Relaxed structures: Fm-3m HfN(100) on Cmcm BaPd(010)

2 cells of HfN(100) on 1 of BaPd(010), with [010] along [100]; the film is strained by +2.1% and −2.6% in the plane and +0.4% along its normal. The learned potential PET-MAD placed the film on the substrate, for up to three pairs of terminations. DFT then relaxed up to 6 Å on each side of the interface, with the rest of the substrate held and the rest of the film rigid, and the same atoms of each slab alone.

The interface (4 Ba, 12 Hf, 12 N and 4 Pd atoms), relaxed in r2SCAN+rVV10:
32
Lattice="4.3947 0 0 0 4.611 0 0 0 38.4" pbc="T T F"
Ba 2.198 1.16 7.448
Pd 4.391 3.467 8.428
Pd 0.003 1.16 9.929
Ba 2.195 3.462 10.768
Ba 4.384 1.155 13.403
Pd 2.144 3.474 14.149
Ba 4.344 3.431 16.424
Pd 1.898 1.123 16.629
Hf 0.765 1.116 19.352
N 0.701 3.421 19.452
Hf 2.895 3.42 19.519
N 2.962 1.115 19.579
N 0.748 1.115 21.594
N 2.919 3.42 21.623
Hf 2.943 1.115 21.784
Hf 0.721 3.421 21.773
Hf 2.934 3.42 23.933
Hf 0.737 1.114 23.95
N 2.93 1.115 24.065
N 0.742 3.42 24.06
N 0.737 1.115 26.244
Hf 2.934 1.115 26.244
Hf 0.737 3.421 26.244
N 2.934 3.421 26.244
Hf 0.737 1.115 28.498
N 2.935 1.115 28.516
N 0.738 3.42 28.516
Hf 2.934 3.421 28.498
Hf 2.937 1.115 30.658
Hf 0.74 3.42 30.658
N 0.74 1.115 30.866
N 2.937 3.421 30.866

The strained slab of Fm-3m HfN(100) alone (12 Hf and 12 N atoms), relaxed in r2SCAN+rVV10:
24
Lattice="4.3947 0 0 0 4.611 0 0 0 25.6" pbc="T T F"
N 2.911 1.109 7.108
N 0.714 3.414 7.108
Hf 0.714 1.109 7.275
Hf 2.911 3.415 7.275
N 0.714 1.11 9.363
N 2.911 3.415 9.363
Hf 2.911 1.109 9.481
Hf 0.714 3.415 9.481
Hf 0.714 1.11 11.616
Hf 2.911 3.416 11.616
N 2.911 1.11 11.743
N 0.714 3.416 11.743
N 0.714 1.111 13.925
Hf 2.911 1.111 13.925
Hf 0.714 3.416 13.925
N 2.911 3.416 13.925
Hf 0.714 1.111 16.178
N 2.912 1.11 16.197
N 0.715 3.415 16.197
Hf 2.911 3.416 16.178
Hf 2.914 1.11 18.339
Hf 0.717 3.416 18.339
N 0.717 1.11 18.547
N 2.914 3.416 18.547
